Relaxed structures: F-43m GaN(110) on Fd-3m Ag2MoO4(110)

4 cells of GaN(110) on 1 of Ag2MoO4(110), with [1-10] along [1-10]; the film is strained by +2.7% and +2.7% in the plane and −1.2% along its normal. The learned potential PET-MAD placed the film on the substrate, for up to three pairs of terminations. DFT then relaxed up to 6 Å on each side of the interface, with the rest of the substrate held and the rest of the film rigid, and the same atoms of each slab alone.

The strained slab of F-43m GaN(110) alone (48 Ga and 48 N atoms), relaxed in r2SCAN+rVV10:
96
Lattice="6.5335 0 0 0 9.2398 0 0 0 30.24" pbc="T T F"
N 2.617 0.447 6.517
N 5.883 0.447 6.517
N 2.617 5.067 6.517
N 5.883 5.067 6.517
Ga 0.983 1.31 6.726
Ga 4.25 1.31 6.726
Ga 0.983 5.929 6.726
Ga 4.25 5.93 6.726
N 0.983 2.732 8.046
N 4.25 2.732 8.046
Ga 2.616 3.832 8.012
Ga 5.883 3.832 8.012
N 0.983 7.352 8.046
N 4.25 7.352 8.046
Ga 2.616 8.452 8.012
Ga 5.883 8.452 8.012
N 2.616 0.4 9.629
N 5.882 0.4 9.629
Ga 0.982 1.533 9.648
Ga 4.249 1.533 9.648
N 2.616 5.02 9.629
N 5.882 5.02 9.629
Ga 0.982 6.153 9.648
Ga 4.249 6.153 9.648
N 0.982 2.719 11.197
N 4.248 2.719 11.197
Ga 2.615 3.851 11.19
Ga 5.882 3.851 11.19
N 0.982 7.339 11.197
N 4.248 7.339 11.197
Ga 2.615 8.471 11.19
Ga 5.882 8.471 11.19
N 2.615 0.404 12.761
N 5.881 0.404 12.761
Ga 0.982 1.538 12.761
Ga 4.248 1.538 12.761
N 2.615 5.024 12.761
N 5.881 5.024 12.761
Ga 0.982 6.158 12.761
Ga 4.248 6.158 12.761
N 0.981 2.714 14.332
N 4.248 2.714 14.332
Ga 2.615 3.848 14.332
Ga 5.882 3.848 14.332
N 0.981 7.334 14.332
N 4.248 7.334 14.332
Ga 2.615 8.468 14.332
Ga 5.882 8.468 14.332
N 2.615 0.404 15.902
N 5.881 0.404 15.902
Ga 0.982 1.538 15.903
Ga 4.248 1.538 15.903
N 2.615 5.024 15.902
N 5.881 5.024 15.902
Ga 0.982 6.158 15.903
Ga 4.248 6.158 15.903
N 0.981 2.714 17.473
N 4.248 2.714 17.473
Ga 2.615 3.848 17.474
Ga 5.882 3.848 17.474
N 0.981 7.334 17.473
N 4.248 7.334 17.473
Ga 2.615 8.468 17.474
Ga 5.882 8.468 17.474
N 2.615 0.404 19.044
N 5.881 0.404 19.044
Ga 0.982 1.538 19.045
Ga 4.248 1.538 19.045
N 2.615 5.024 19.044
N 5.881 5.024 19.044
Ga 0.982 6.158 19.045
Ga 4.248 6.158 19.045
N 0.982 2.704 20.615
N 4.249 2.704 20.615
Ga 2.616 3.84 20.589
Ga 5.883 3.84 20.589
N 0.982 7.324 20.615
N 4.249 7.324 20.615
Ga 2.616 8.46 20.589
Ga 5.883 8.46 20.589
N 2.615 0.418 22.194
N 5.882 0.418 22.194
Ga 0.983 1.52 22.23
Ga 4.25 1.52 22.23
N 2.615 5.038 22.194
N 5.882 5.038 22.194
Ga 0.983 6.139 22.23
Ga 4.25 6.139 22.23
Ga 2.619 3.619 23.51
Ga 5.886 3.619 23.51
Ga 2.619 8.239 23.51
Ga 5.886 8.239 23.51
N 0.985 2.759 23.721
N 4.252 2.759 23.721
N 0.985 7.379 23.721
N 4.252 7.379 23.721
